Relaxed structures: Mn4N

In Mn4N, every N atom was replaced by C or O. Each began in the structure of Mn4N, and the atoms and the lattice relaxed within its symmetry.

Mn4N (Pm-3m), spin-polarized, relaxed in r2SCAN+rVV10:
{"group": "Pm-3m", "cell": {"a": 3.966}, "sites": [["Mn", "1a", 0, 0, 0], ["Mn", "3c", 0, 0.5, 0.5], ["N", "1b", 0.5, 0.5, 0.5]]}

Mn4N (Pm-3m), spin-polarized, relaxed in HSE06:
{"group": "Pm-3m", "cell": {"a": 4.068}, "sites": [["Mn", "1a", 0, 0, 0], ["Mn", "3c", 0, 0.5, 0.5], ["N", "1b", 0.5, 0.5, 0.5]]}

Mn4C (Pm-3m), spin-polarized, relaxed in r2SCAN+rVV10:
{"group": "Pm-3m", "cell": {"a": 3.924}, "sites": [["C", "1b", 0.5, 0.5, 0.5], ["Mn", "1a", 0, 0, 0], ["Mn", "3c", 0, 0.5, 0.5]]}

Mn4C (Pm-3m), spin-polarized, relaxed in HSE06 (doubtful):
{"group": "Pm-3m", "cell": {"a": 4.179}, "sites": [["C", "1b", 0.5, 0.5, 0.5], ["Mn", "1a", 0, 0, 0], ["Mn", "3c", 0, 0.5, 0.5]]}

Mn4C (Pm-3m), held on the lattice of Mn4N, spin-polarized, relaxed in r2SCAN:
{"group": "Pm-3m", "cell": {"a": 3.984}, "sites": [["C", "1b", 0.5, 0.5, 0.5], ["Mn", "1a", 0, 0, 0], ["Mn", "3c", 0, 0.5, 0.5]]}

Mn4C (Pm-3m), held on the lattice of Mn4N, spin-polarized, relaxed in PBEsol (doubtful):
{"group": "Pm-3m", "cell": {"a": 3.685}, "sites": [["C", "1b", 0.5, 0.5, 0.5], ["Mn", "1a", 0, 0, 0], ["Mn", "3c", 0, 0.5, 0.5]]}

Mn4C (Pm-3m), held on the lattice of Mn4N, spin-polarized, relaxed in r2SCAN+rVV10:
{"group": "Pm-3m", "cell": {"a": 3.966}, "sites": [["C", "1b", 0.5, 0.5, 0.5], ["Mn", "1a", 0, 0, 0], ["Mn", "3c", 0, 0.5, 0.5]]}

Mn4C (Pm-3m), held on the lattice of Mn4N, spin-polarized, relaxed in HSE06:
{"group": "Pm-3m", "cell": {"a": 4.068}, "sites": [["C", "1b", 0.5, 0.5, 0.5], ["Mn", "1a", 0, 0, 0], ["Mn", "3c", 0, 0.5, 0.5]]}
